Relaxed structures from a DFT study of the reaction O-H* + SiMe3(NMe2) → O-SiMe3* + HNMe2 (first ligand exchange) on amorphous SiO2 with 4.1 OH per nm²

They can include metastable forms and reference structures, such as a clean host or a free molecule. Learned potentials proposed many of the starting structures, and made any amorphous part.

A slab (C5H27NO60Si30), relaxed in r2SCAN+rVV10 with the first 34 atoms held:
123
Lattice="12.0481 0 0 -0.1842 12.0409 0 0 0 27.5" pbc="T T F"
H 6.495 8.504 6
H 1.397 2.37 6.221
H 5.891 4.253 6.189
H 11.44 11.547 6.235
O 0.269 11.591 6.618
O 0.771 2.226 6.933
O 8.161 3.645 7.092
H 10.633 4.226 7.212
Si 6.606 3.958 7.436
Si 6.571 8.685 7.449
Si 0.771 0.764 7.654
O 7.192 10.182 7.743
H 2.94 4.14 7.884
Si 9.444 3.98 8.027
O 5.941 2.668 8.148
O 7.549 7.546 8.092
O 5.076 8.57 8.086
O 2.237 0.405 8.21
O 6.488 5.182 8.481
O 9.145 0.083 8.704
O 11.695 0.874 8.784
O 9.067 5.368 8.81
O 3.884 10.753 8.875
O 9.703 2.679 8.951
Si 7.654 6.183 8.968
Si 7.948 10.878 9
Si 3.326 0.06 9.347
Si 10.2 1.178 9.301
Si 4.285 9.267 9.312
O 8.806 9.659 9.647
O 2.968 8.441 9.835
O 6.863 11.426 10.101
O 5.329 9.28 10.562
O 2.308 11.819 10.685
Si 3.03 4.298 9.331
O 3.043 5.894 9.459
O 4.468 1.163 9.659
Si 5.369 2.506 9.661
O 4.394 3.741 9.997
O 1.819 3.607 10.16
O 7.316 6.417 10.535
Si 2.852 7.02 10.57
O 6.553 2.593 10.769
O 10.367 1.105 10.901
Si 9.186 9.466 11.22
O 1.401 6.772 11.254
O 11.736 3.294 11.538
O 10.66 10.013 11.525
O 4.124 7.036 11.593
Si 1.3 3.324 11.669
O 9.001 7.949 11.709
Si 7.109 11.493 11.705
O 9.047 3.183 11.768
Si 10.461 2.376 11.91
Si 4.968 8.404 11.914
O 8.006 0.849 12.027
Si 7.622 2.417 11.978
Si 7.662 7.066 11.971
Si 2 0.286 12.138
O 8.148 10.335 12.106
O 1.955 1.925 12.221
O 0.321 11.803 12.371
O 6.406 7.978 12.497
O 1.697 4.584 12.654
Si 1.156 6.135 12.732
O 5.862 11.367 12.729
Si 11.398 10.61 12.832
O 3.994 9.272 12.861
O 7.939 6.021 13.161
O 11.705 6.165 13.335
O 2.755 11.631 13.27
O 10.744 1.856 13.402
O 7.054 2.751 13.443
O 0.209 9.363 13.398
H 5.342 4.716 13.679
O 1.957 7.201 13.683
O 10.333 11.281 13.883
H 4.217 2.64 14.003
Si 3.377 10.289 13.959
H 3.821 5.442 14.255
Si 1.157 8.469 14.368
Si 5.961 11.322 14.382
Si 10.289 0.752 14.491
C 4.81 5.098 14.55
H 8.015 10.42 14.485
Si 8.283 6.374 14.737
O 9.705 7.181 14.727
O 8.761 1.113 14.861
Si 7.354 1.965 14.881
H 2.807 3.247 14.894
Si 11.196 6.584 14.856
O 2.297 9.493 14.88
O 7.134 10.296 14.859
O 4.572 10.726 14.939
O 6.248 0.768 14.96
C 3.838 2.906 14.99
H 5.37 5.927 14.981
H 7.093 8.27 15.139
O 7.14 7.332 15.376
O 0.161 7.747 15.421
N 4.675 4.001 15.548
H 3.893 2.034 15.636
O 8.503 5.055 15.606
H 5.657 3.607 15.727
O 11.243 0.81 15.798
H 7.891 4.224 15.782
O 11.241 5.303 15.84
O 7.147 3.026 16.023
H 10.339 4.952 15.977
H 2.906 6.573 16.333
H 11.113 1.542 16.404
H 1.836 5.163 16.384
C 2.643 5.682 16.906
Si 4.125 4.611 17.21
H 5.89 6.363 17.27
H 2.844 2.565 17.837
C 5.585 5.517 17.889
H 2.23 6.021 17.859
H 6.44 4.843 17.977
H 4.579 2.377 18.152
C 3.742 3.079 18.185
H 5.349 5.899 18.885
H 3.581 3.348 19.232

A slab (C5H27NO60Si30), relaxed in r2SCAN+rVV10 with the first 34 atoms held:
123
Lattice="12.0481 0 0 -0.1842 12.0409 0 0 0 27.5" pbc="T T F"
H 6.495 8.504 6
H 1.397 2.37 6.221
H 5.891 4.253 6.189
H 11.44 11.547 6.235
O 0.269 11.591 6.618
O 0.771 2.226 6.933
O 8.161 3.645 7.092
H 10.633 4.226 7.212
Si 6.606 3.958 7.436
Si 6.571 8.685 7.449
Si 0.771 0.764 7.654
O 7.192 10.182 7.743
H 2.94 4.14 7.884
Si 9.444 3.98 8.027
O 5.941 2.668 8.148
O 7.549 7.546 8.092
O 5.076 8.57 8.086
O 2.237 0.405 8.21
O 6.488 5.182 8.481
O 9.145 0.083 8.704
O 11.695 0.874 8.784
O 9.067 5.368 8.81
O 3.884 10.753 8.875
O 9.703 2.679 8.951
Si 7.654 6.183 8.968
Si 7.948 10.878 9
Si 3.326 0.06 9.347
Si 10.2 1.178 9.301
Si 4.285 9.267 9.312
O 8.806 9.659 9.647
O 2.968 8.441 9.835
O 6.863 11.426 10.101
O 5.329 9.28 10.562
O 2.308 11.819 10.685
Si 3.03 4.298 9.331
O 3.043 5.894 9.46
O 4.468 1.163 9.659
Si 5.369 2.506 9.661
O 4.394 3.741 9.997
O 1.819 3.607 10.16
O 7.316 6.417 10.535
Si 2.852 7.02 10.57
O 6.553 2.593 10.769
O 10.367 1.105 10.9
Si 9.186 9.467 11.22
O 1.401 6.773 11.255
O 11.735 3.294 11.537
O 10.659 10.013 11.525
O 4.123 7.036 11.593
Si 1.3 3.324 11.669
O 9.001 7.949 11.709
Si 7.109 11.493 11.705
O 9.046 3.183 11.767
Si 10.461 2.377 11.91
Si 4.968 8.404 11.914
O 8.006 0.849 12.028
Si 7.621 2.417 11.978
Si 7.662 7.066 11.971
Si 2 0.286 12.138
O 8.148 10.335 12.107
O 1.954 1.926 12.22
O 0.321 11.803 12.371
O 6.405 7.978 12.497
O 1.697 4.584 12.653
Si 1.155 6.136 12.732
O 5.862 11.367 12.729
Si 11.398 10.611 12.832
O 3.993 9.273 12.86
O 7.938 6.021 13.161
O 11.704 6.165 13.335
O 2.755 11.632 13.27
O 10.743 1.856 13.401
O 7.054 2.75 13.443
O 0.209 9.363 13.398
H 5.343 4.722 13.678
O 1.956 7.201 13.683
O 10.333 11.281 13.883
H 4.222 2.642 13.994
Si 3.376 10.289 13.959
H 3.817 5.441 14.251
Si 1.156 8.469 14.368
Si 5.961 11.321 14.382
Si 10.289 0.753 14.492
C 4.807 5.1 14.548
H 8.014 10.418 14.486
Si 8.282 6.373 14.737
O 9.705 7.181 14.727
O 8.762 1.114 14.863
Si 7.354 1.965 14.882
H 2.808 3.242 14.882
Si 11.195 6.583 14.856
O 2.296 9.493 14.88
O 7.133 10.294 14.859
O 4.571 10.726 14.939
O 6.249 0.767 14.96
C 3.84 2.904 14.98
H 5.362 5.93 14.984
H 7.092 8.268 15.142
O 7.139 7.33 15.378
O 0.159 7.747 15.421
N 4.672 4 15.544
H 3.897 2.031 15.624
O 8.505 5.053 15.604
H 5.655 3.607 15.723
O 11.245 0.811 15.798
H 7.891 4.224 15.781
O 11.24 5.303 15.839
O 7.145 3.026 16.023
H 10.339 4.95 15.975
H 2.889 6.562 16.336
H 11.113 1.543 16.404
H 1.825 5.146 16.382
C 2.631 5.667 16.906
Si 4.118 4.602 17.207
H 5.871 6.367 17.272
H 2.852 2.546 17.827
C 5.573 5.516 17.887
H 2.216 6.001 17.86
H 6.433 4.847 17.972
H 4.588 2.371 18.142
C 3.745 3.065 18.178
H 5.336 5.892 18.886
H 3.582 3.33 19.225

A slab (C5H27NO60Si30), relaxed in r2SCAN+rVV10 with the first 34 atoms held:
123
Lattice="12.0481 0 0 -0.1842 12.0409 0 0 0 27.5" pbc="T T F"
H 6.495 8.504 6
H 1.397 2.37 6.221
H 5.891 4.253 6.189
H 11.44 11.547 6.235
O 0.269 11.591 6.618
O 0.771 2.226 6.933
O 8.161 3.645 7.092
H 10.633 4.226 7.212
Si 6.606 3.958 7.436
Si 6.571 8.685 7.449
Si 0.771 0.764 7.654
O 7.192 10.182 7.743
H 2.94 4.14 7.884
Si 9.444 3.98 8.027
O 5.941 2.668 8.148
O 7.549 7.546 8.092
O 5.076 8.57 8.086
O 2.237 0.405 8.21
O 6.488 5.182 8.481
O 9.145 0.083 8.704
O 11.695 0.874 8.784
O 9.067 5.368 8.81
O 3.884 10.753 8.875
O 9.703 2.679 8.951
Si 7.654 6.183 8.968
Si 7.948 10.878 9
Si 3.326 0.06 9.347
Si 10.2 1.178 9.301
Si 4.285 9.267 9.312
O 8.806 9.659 9.647
O 2.968 8.441 9.835
O 6.863 11.426 10.101
O 5.329 9.28 10.562
O 2.308 11.819 10.685
Si 3.016 4.293 9.329
O 3.03 5.89 9.449
O 4.473 1.162 9.661
Si 5.367 2.513 9.668
O 4.381 3.74 9.992
O 1.803 3.599 10.155
O 7.319 6.419 10.535
Si 2.856 7.016 10.562
O 6.537 2.625 10.799
O 10.349 1.094 10.903
O 1.406 6.775 11.248
Si 9.196 9.47 11.214
O 10.684 9.994 11.488
O 11.731 3.265 11.568
O 4.134 7.027 11.574
Si 1.298 3.311 11.67
O 8.998 7.958 11.714
Si 7.106 11.489 11.706
O 9.046 3.174 11.797
Si 10.453 2.35 11.931
Si 4.962 8.398 11.91
O 7.962 0.862 12.034
Si 7.606 2.435 12.007
Si 7.657 7.077 11.967
Si 2.01 0.282 12.141
O 8.178 10.36 12.104
O 1.957 1.918 12.222
O 0.332 11.789 12.366
O 6.406 7.989 12.496
O 1.694 4.577 12.642
Si 1.169 6.128 12.72
O 5.866 11.325 12.732
O 3.971 9.258 12.847
Si 11.429 10.572 12.798
O 7.946 6.035 13.161
O 11.711 6.165 13.315
O 0.237 9.319 13.348
O 2.759 11.621 13.27
O 10.724 1.802 13.42
O 7.095 2.76 13.508
O 1.97 7.182 13.68
O 10.364 11.21 13.863
Si 3.366 10.272 13.954
Si 1.17 8.45 14.352
Si 5.944 11.279 14.384
Si 10.266 0.664 14.473
H 7.997 10.383 14.494
Si 8.283 6.415 14.72
O 9.726 7.173 14.735
O 8.713 0.95 14.789
Si 11.218 6.57 14.841
Si 7.351 1.861 14.862
H 1.729 3.301 14.92
O 2.284 9.489 14.88
O 7.119 10.262 14.874
O 4.564 10.676 14.941
O 6.199 0.735 14.958
H 7.019 8.239 15.164
O 7.137 7.308 15.402
O 0.167 7.747 15.413
H 2.533 5.461 15.473
O 8.462 5.047 15.588
O 11.134 0.743 15.838
H 9.396 4.901 15.843
O 11.2 5.281 15.803
C 1.686 3.057 15.984
H 7.609 3.695 16.049
H 0.927 2.29 16.124
O 7.296 2.773 16.171
H 0.051 4.855 16.171
H 2.662 2.649 16.275
H 10.774 1.278 16.549
C 2.391 5.292 16.543
N 1.352 4.27 16.751
H 3.359 4.984 16.957
H 2.092 6.235 16.999
H 10.75 3.154 17.757
H 11.817 1.807 18.252
C 11.514 2.833 18.472
Si 0.934 3.988 18.458
H 11.812 6.166 18.556
H 2.622 2.233 18.95
C 0.486 5.641 19.186
H 3.265 3.839 19.299
H 1.356 6.287 19.315
C 2.371 3.215 19.358
H 11.048 2.825 19.46
H 0.031 5.506 20.17
H 2.135 3.081 20.416

A slab (C5H27NO60Si30), relaxed in r2SCAN+rVV10 with the first 34 atoms held:
123
Lattice="12.0481 0 0 -0.1842 12.0409 0 0 0 27.5" pbc="T T F"
H 6.495 8.504 6
H 1.397 2.37 6.221
H 5.891 4.253 6.189
H 11.44 11.547 6.236
O 0.269 11.59 6.618
O 0.771 2.226 6.933
O 8.161 3.645 7.092
H 10.634 4.226 7.212
Si 6.606 3.958 7.436
Si 6.571 8.685 7.449
Si 0.771 0.764 7.654
O 7.192 10.182 7.744
H 2.94 4.14 7.884
Si 9.444 3.98 8.027
O 5.941 2.668 8.148
O 7.549 7.546 8.092
O 5.076 8.57 8.086
O 2.237 0.405 8.21
O 6.488 5.182 8.481
O 9.145 0.083 8.704
O 11.695 0.874 8.784
O 9.067 5.368 8.81
O 3.884 10.753 8.875
O 9.703 2.679 8.951
Si 7.654 6.183 8.968
Si 7.948 10.878 9
Si 3.326 0.06 9.346
Si 10.2 1.178 9.301
Si 4.285 9.267 9.312
O 8.806 9.659 9.647
O 2.968 8.441 9.835
O 6.863 11.426 10.101
O 5.329 9.28 10.562
O 2.308 11.819 10.685
Si 3.025 4.3 9.329
O 3.042 5.896 9.458
O 4.469 1.162 9.659
Si 5.366 2.509 9.662
O 4.387 3.74 9.995
O 1.81 3.615 10.156
O 7.317 6.42 10.534
Si 2.856 7.02 10.572
O 6.548 2.602 10.771
O 10.365 1.107 10.901
Si 9.184 9.47 11.221
O 1.41 6.772 11.267
O 11.732 3.299 11.544
O 10.659 10.013 11.529
O 4.13 7.036 11.592
Si 1.297 3.324 11.666
O 9.002 7.953 11.712
Si 7.108 11.501 11.705
O 9.044 3.189 11.764
Si 10.456 2.38 11.909
Si 4.974 8.402 11.915
O 7.999 0.859 12.025
Si 7.616 2.429 11.979
Si 7.666 7.065 11.969
Si 1.997 0.286 12.134
O 8.147 10.342 12.108
O 1.948 1.923 12.205
O 0.319 11.802 12.374
O 6.411 7.975 12.501
O 1.703 4.577 12.657
Si 1.171 6.129 12.742
O 5.862 11.378 12.733
Si 11.401 10.606 12.835
O 4.005 9.269 12.87
O 7.952 6.012 13.151
O 11.718 6.162 13.344
O 2.751 11.62 13.259
O 10.73 1.856 13.402
O 7.062 2.767 13.45
O 0.214 9.356 13.398
O 1.968 7.194 13.698
O 10.339 11.274 13.892
Si 3.377 10.29 13.958
H 4.52 4.169 14.227
Si 1.164 8.467 14.37
Si 5.951 11.34 14.385
Si 10.277 0.748 14.486
H 8 10.43 14.498
H 2.391 2.884 14.737
Si 8.303 6.346 14.725
O 9.714 7.172 14.729
O 8.742 1.089 14.845
H 3.76 1.756 14.811
H 5.349 5.648 14.773
Si 7.349 1.97 14.876
Si 11.209 6.583 14.862
O 2.299 9.495 14.883
O 7.12 10.318 14.877
O 4.561 10.744 14.943
O 6.221 0.793 14.963
C 4.57 4.923 15.01
H 3.615 5.445 15.08
H 7.052 8.198 15.138
C 2.954 2.213 15.388
O 7.139 7.267 15.386
O 0.169 7.75 15.429
O 8.547 5.027 15.589
H 2.276 1.411 15.694
O 11.225 0.826 15.801
H 7.943 4.19 15.777
O 11.266 5.31 15.857
O 7.201 3.01 16.049
H 10.369 4.943 15.981
H 5.8 3.702 16.172
N 4.89 4.27 16.31
H 11.096 1.584 16.375
Si 3.591 3.079 16.891
H 1.827 4.835 17.044
H 6.098 5.857 17.004
C 5.228 5.293 17.337
H 5.293 1.429 17.52
H 4.387 5.973 17.466
C 2.268 4.09 17.712
C 4.485 1.941 18.047
H 1.455 3.42 18.004
H 5.45 4.796 18.28
H 3.793 1.183 18.423
H 2.613 4.594 18.617
H 4.913 2.455 18.91

A slab (C3H20O60Si30), relaxed in r2SCAN+rVV10 with the first 34 atoms held:
113
Lattice="12.0481 0 0 -0.1842 12.0409 0 0 0 27.5" pbc="T T F"
H 6.495 8.504 6
H 1.397 2.37 6.221
H 5.891 4.253 6.189
H 11.44 11.547 6.235
O 0.269 11.591 6.618
O 0.771 2.226 6.933
O 8.161 3.645 7.092
H 10.633 4.226 7.212
Si 6.606 3.958 7.436
Si 6.571 8.685 7.449
Si 0.771 0.764 7.654
O 7.192 10.182 7.743
H 2.94 4.14 7.884
Si 9.444 3.98 8.027
O 5.941 2.668 8.148
O 7.549 7.546 8.092
O 5.076 8.57 8.086
O 2.237 0.405 8.21
O 6.488 5.182 8.481
O 9.145 0.083 8.704
O 11.695 0.874 8.784
O 9.067 5.368 8.81
O 3.884 10.753 8.875
O 9.703 2.679 8.951
Si 7.654 6.183 8.968
Si 7.948 10.878 9
Si 3.326 0.06 9.347
Si 10.2 1.178 9.301
Si 4.285 9.267 9.312
O 8.806 9.659 9.647
O 2.968 8.441 9.835
O 6.863 11.426 10.101
O 5.329 9.28 10.562
O 2.308 11.819 10.685
Si 3.014 4.294 9.332
O 3 5.889 9.471
O 4.47 1.166 9.661
Si 5.369 2.515 9.672
O 4.386 3.748 9.987
O 1.807 3.587 10.157
O 7.319 6.418 10.536
Si 2.847 7.024 10.579
O 6.529 2.622 10.816
O 10.358 1.093 10.901
Si 9.202 9.467 11.21
O 1.407 6.798 11.298
O 10.697 9.977 11.474
O 11.733 3.275 11.568
O 4.132 7.033 11.582
Si 1.301 3.312 11.673
O 9.004 7.954 11.71
Si 7.115 11.488 11.705
O 9.05 3.177 11.775
Si 10.456 2.354 11.921
Si 4.962 8.405 11.912
O 7.975 0.859 12.032
Si 7.617 2.431 12.012
Si 7.655 7.083 11.964
Si 2.012 0.283 12.14
O 8.188 10.358 12.098
O 1.952 1.916 12.224
O 0.337 11.781 12.37
O 6.409 8.002 12.488
O 1.7 4.576 12.645
O 5.876 11.326 12.733
Si 1.186 6.124 12.763
O 3.97 9.266 12.848
Si 11.435 10.558 12.788
O 7.937 6.054 13.171
O 0.256 9.306 13.332
O 2.77 11.636 13.272
O 10.724 1.808 13.408
O 11.727 6.132 13.385
O 7.156 2.75 13.531
O 1.975 7.172 13.737
O 10.354 11.187 13.838
Si 3.38 10.288 13.955
Si 1.185 8.466 14.365
Si 5.967 11.283 14.385
Si 10.327 0.65 14.469
H 8.034 10.432 14.552
Si 8.236 6.481 14.725
O 9.699 7.216 14.739
O 8.777 0.917 14.825
Si 7.423 1.844 14.882
H 0.49 3.321 14.894
Si 11.192 6.643 14.854
O 2.29 9.515 14.884
O 7.139 10.26 14.866
O 4.581 10.69 14.938
O 6.254 0.732 14.962
H 1.901 2.317 15.13
H 7.033 8.359 15.134
O 7.106 7.419 15.36
O 0.151 7.797 15.425
O 8.359 5.134 15.632
C 1.116 2.859 15.664
O 11.273 0.736 15.75
O 11.091 5.395 15.901
H 11.839 4.807 16.035
H 9.262 4.991 15.962
H 7.576 3.707 16.055
O 7.374 2.76 16.186
H 1.623 3.64 16.241
Si 0.128 1.696 16.749
H 1.914 0.019 17.038
H 10.215 3.117 17.282
C 1.261 0.586 17.707
C 11.001 2.621 17.856
H 0.511 11.911 18.308
H 1.9 1.158 18.383
H 10.502 1.929 18.539
H 11.509 3.375 18.461

A slab (C3H20O60Si30), relaxed in r2SCAN+rVV10 with the first 34 atoms held:
113
Lattice="12.0481 0 0 -0.1842 12.0409 0 0 0 27.5" pbc="T T F"
H 6.495 8.504 6
H 1.397 2.37 6.221
H 5.891 4.253 6.189
H 11.44 11.547 6.235
O 0.269 11.591 6.618
O 0.771 2.226 6.933
O 8.161 3.645 7.092
H 10.633 4.226 7.212
Si 6.606 3.958 7.436
Si 6.571 8.685 7.449
Si 0.771 0.764 7.654
O 7.192 10.182 7.743
H 2.94 4.14 7.884
Si 9.444 3.98 8.027
O 5.941 2.668 8.148
O 7.549 7.546 8.092
O 5.076 8.57 8.086
O 2.237 0.405 8.21
O 6.488 5.182 8.481
O 9.145 0.083 8.704
O 11.695 0.874 8.784
O 9.067 5.368 8.81
O 3.884 10.753 8.875
O 9.703 2.679 8.951
Si 7.654 6.183 8.968
Si 7.948 10.878 9
Si 3.326 0.06 9.347
Si 10.2 1.178 9.301
Si 4.285 9.267 9.312
O 8.806 9.659 9.647
O 2.968 8.441 9.835
O 6.863 11.426 10.101
O 5.329 9.28 10.562
O 2.308 11.819 10.685
Si 3.01 4.29 9.332
O 2.993 5.885 9.473
O 4.472 1.165 9.662
Si 5.367 2.515 9.671
O 4.383 3.747 9.988
O 1.804 3.575 10.152
O 7.316 6.417 10.535
Si 2.845 7.023 10.578
O 6.532 2.626 10.811
O 10.354 1.09 10.902
Si 9.202 9.467 11.21
O 1.404 6.807 11.294
O 10.698 9.972 11.476
O 11.732 3.266 11.574
O 4.133 7.03 11.578
Si 1.301 3.306 11.671
O 8.999 7.955 11.71
Si 7.113 11.488 11.704
O 9.051 3.173 11.789
Si 10.456 2.346 11.928
Si 4.96 8.403 11.911
O 7.969 0.86 12.034
Si 7.613 2.433 12.011
Si 7.652 7.083 11.963
Si 2.014 0.28 12.143
O 8.19 10.361 12.1
O 1.953 1.913 12.226
O 0.338 11.776 12.365
O 6.407 8.001 12.488
O 1.7 4.578 12.629
O 5.874 11.324 12.731
Si 1.178 6.122 12.753
O 3.969 9.26 12.85
Si 11.444 10.55 12.786
O 7.931 6.052 13.17
O 0.264 9.299 13.329
O 2.768 11.623 13.27
O 10.727 1.793 13.416
O 11.716 6.141 13.36
O 7.137 2.754 13.525
O 1.972 7.156 13.739
O 10.365 11.177 13.843
Si 3.375 10.279 13.959
Si 1.184 8.454 14.367
Si 5.96 11.281 14.383
Si 10.309 0.633 14.467
H 8.022 10.405 14.506
Si 8.241 6.485 14.719
O 9.706 7.208 14.724
O 8.762 0.926 14.813
Si 11.197 6.622 14.845
Si 7.406 1.846 14.873
O 2.293 9.497 14.887
O 7.138 10.26 14.863
O 4.579 10.681 14.94
O 6.241 0.731 14.962
H 0.637 2.863 14.97
H 7.033 8.362 15.134
H 1.944 4.007 15.285
O 7.115 7.422 15.362
O 0.147 7.784 15.422
O 8.363 5.139 15.634
O 11.249 0.66 15.779
C 1.183 3.382 15.76
H 9.276 4.987 15.927
O 11.157 5.362 15.854
H 7.575 3.712 16.044
O 7.378 2.763 16.18
H 1.709 2.625 16.348
H 11.14 1.37 16.416
Si 0.062 4.398 16.835
H 10.09 2.934 17.131
H 1.722 6.123 17.425
C 10.872 3.359 17.771
C 1.032 5.485 17.981
H 11.352 2.544 18.32
H 10.348 3.968 18.513
H 0.378 6.133 18.567
H 1.624 4.886 18.677

A slab (C3H20O60Si30), relaxed in r2SCAN+rVV10 with the first 34 atoms held:
113
Lattice="12.0481 0 0 -0.1842 12.0409 0 0 0 27.5" pbc="T T F"
H 6.495 8.504 6
H 1.397 2.37 6.221
H 5.891 4.253 6.189
H 11.44 11.547 6.235
O 0.269 11.591 6.618
O 0.771 2.226 6.933
O 8.161 3.645 7.092
H 10.633 4.226 7.212
Si 6.606 3.958 7.436
Si 6.571 8.685 7.449
Si 0.771 0.764 7.654
O 7.192 10.182 7.743
H 2.94 4.14 7.884
Si 9.444 3.98 8.027
O 5.941 2.668 8.148
O 7.549 7.546 8.092
O 5.076 8.57 8.086
O 2.237 0.405 8.21
O 6.488 5.182 8.481
O 9.145 0.083 8.704
O 11.695 0.874 8.784
O 9.067 5.368 8.81
O 3.884 10.753 8.875
O 9.703 2.679 8.951
Si 7.654 6.183 8.968
Si 7.948 10.878 9
Si 3.326 0.06 9.347
Si 10.2 1.178 9.301
Si 4.285 9.267 9.312
O 8.806 9.659 9.647
O 2.968 8.441 9.835
O 6.863 11.426 10.101
O 5.329 9.28 10.562
O 2.308 11.819 10.685
Si 3.015 4.294 9.329
O 3.015 5.891 9.453
O 4.471 1.165 9.661
Si 5.366 2.516 9.668
O 4.384 3.747 9.988
O 1.808 3.594 10.157
O 7.323 6.418 10.537
Si 2.854 7.018 10.567
O 6.532 2.632 10.803
O 10.351 1.095 10.902
Si 9.198 9.475 11.216
O 1.409 6.779 11.271
O 10.686 9.991 11.503
O 11.73 3.275 11.551
O 4.136 7.026 11.573
Si 1.297 3.306 11.67
O 9.001 7.962 11.716
Si 7.108 11.493 11.705
O 9.045 3.181 11.784
Si 10.453 2.359 11.919
Si 4.961 8.399 11.909
O 7.961 0.868 12.024
Si 7.607 2.44 12.006
Si 7.656 7.084 11.966
Si 2.012 0.277 12.144
O 8.182 10.366 12.103
O 1.947 1.911 12.22
O 0.339 11.773 12.376
O 6.407 7.998 12.49
O 1.691 4.567 12.65
Si 1.181 6.118 12.737
O 5.867 11.325 12.729
O 3.965 9.254 12.845
Si 11.425 10.569 12.818
O 7.942 6.057 13.175
O 11.715 6.135 13.339
O 2.767 11.619 13.271
O 10.734 1.824 13.408
O 0.221 9.306 13.377
O 7.113 2.764 13.513
O 1.965 7.168 13.71
O 10.368 11.221 13.881
Si 3.373 10.271 13.955
Si 1.174 8.446 14.371
Si 5.952 11.285 14.382
Si 10.296 0.697 14.479
H 8.018 10.435 14.493
Si 8.237 6.469 14.734
O 8.726 0.93 14.762
Si 11.199 6.592 14.83
O 9.711 7.182 14.764
Si 7.376 1.853 14.861
O 2.287 9.49 14.882
O 7.142 10.28 14.866
O 4.576 10.669 14.938
O 6.21 0.738 14.953
H 7.037 8.355 15.132
O 7.119 7.419 15.37
O 0.161 7.731 15.426
O 8.338 5.121 15.64
O 11.166 0.898 15.803
O 11.112 5.293 15.819
H 11.827 4.655 15.852
H 9.247 4.927 15.922
H 7.546 3.702 16.057
O 7.338 2.754 16.176
H 11.465 10.025 16.735
H 0.931 10.907 16.969
H 8.757 11.348 17.336
Si 11.201 0.327 17.369
C -0.081 10.77 17.357
C 9.451 0.063 17.939
H 8.866 0.984 17.875
H 1.022 1.82 17.995
H 11.508 2.579 18.338
C 0.012 1.636 18.37
H 0.005 10.347 18.361
H 9.244 11.763 18.977
H 0.097 1.342 19.418

A slab (C3H20O60Si30), relaxed in r2SCAN+rVV10 with the first 34 atoms held:
113
Lattice="12.0481 0 0 -0.1842 12.0409 0 0 0 27.5" pbc="T T F"
H 6.495 8.504 6
H 1.397 2.37 6.221
H 5.891 4.253 6.189
H 11.44 11.547 6.236
O 0.269 11.59 6.618
O 0.771 2.226 6.933
O 8.161 3.645 7.092
H 10.634 4.226 7.212
Si 6.606 3.958 7.436
Si 6.571 8.685 7.449
Si 0.771 0.764 7.654
O 7.192 10.182 7.744
H 2.94 4.14 7.884
Si 9.444 3.98 8.027
O 5.941 2.668 8.148
O 7.549 7.546 8.092
O 5.076 8.57 8.086
O 2.237 0.405 8.21
O 6.488 5.182 8.481
O 9.145 0.083 8.704
O 11.695 0.874 8.784
O 9.067 5.368 8.81
O 3.884 10.753 8.875
O 9.703 2.679 8.951
Si 7.654 6.183 8.968
Si 7.948 10.878 9
Si 3.326 0.06 9.346
Si 10.2 1.178 9.301
Si 4.285 9.267 9.312
O 8.806 9.659 9.647
O 2.968 8.441 9.835
O 6.863 11.426 10.101
O 5.329 9.28 10.562
O 2.308 11.819 10.685
Si 3.014 4.294 9.331
O 3.001 5.889 9.47
O 4.471 1.165 9.662
Si 5.368 2.515 9.672
O 4.385 3.748 9.988
O 1.806 3.587 10.155
O 7.32 6.418 10.536
Si 2.848 7.023 10.578
O 6.529 2.624 10.816
O 10.358 1.093 10.901
Si 9.202 9.468 11.211
O 1.407 6.796 11.295
O 10.696 9.979 11.476
O 11.733 3.276 11.568
O 4.133 7.032 11.581
Si 1.301 3.312 11.671
O 9.003 7.955 11.711
Si 7.114 11.489 11.705
O 9.049 3.178 11.776
Si 10.455 2.355 11.921
Si 4.962 8.404 11.912
O 7.973 0.86 12.031
Si 7.616 2.433 12.012
Si 7.655 7.083 11.965
Si 2.011 0.282 12.14
O 8.187 10.359 12.098
O 1.952 1.916 12.222
O 0.337 11.78 12.371
O 6.408 8.001 12.488
O 1.701 4.575 12.643
O 5.875 11.326 12.732
Si 1.186 6.123 12.76
O 3.968 9.265 12.847
Si 11.434 10.559 12.791
O 7.937 6.054 13.172
O 0.253 9.306 13.335
O 2.768 11.635 13.273
O 10.725 1.809 13.409
O 11.726 6.131 13.379
O 7.153 2.752 13.53
O 1.974 7.171 13.734
O 10.355 11.19 13.842
Si 3.378 10.286 13.955
Si 1.183 8.464 14.365
Si 5.964 11.284 14.385
Si 10.323 0.654 14.471
H 8.033 10.436 14.556
Si 8.235 6.479 14.727
O 9.701 7.207 14.742
O 8.77 0.916 14.818
Si 7.419 1.844 14.88
H 0.513 3.288 14.902
Si 11.194 6.635 14.851
O 2.288 9.513 14.884
O 7.137 10.261 14.868
O 4.579 10.688 14.938
O 6.247 0.733 14.96
H 1.936 2.292 15.093
H 7.035 8.362 15.133
O 7.109 7.422 15.36
O 0.151 7.789 15.424
O 8.351 5.134 15.637
C 1.158 2.82 15.652
O 11.257 0.749 15.759
O 11.096 5.381 15.891
H 11.848 4.796 16.025
H 9.255 4.98 15.958
H 7.571 3.705 16.057
O 7.37 2.757 16.187
H 1.669 3.598 16.229
Si 0.192 1.643 16.741
H 1.73 11.926 16.878
H 10.392 3.152 17.43
C 1.333 0.462 17.601
C 11.157 2.563 17.941
H 2.04 0.987 18.247
H 0.59 11.797 18.218
H 10.633 1.86 18.593
H 11.732 3.238 18.579
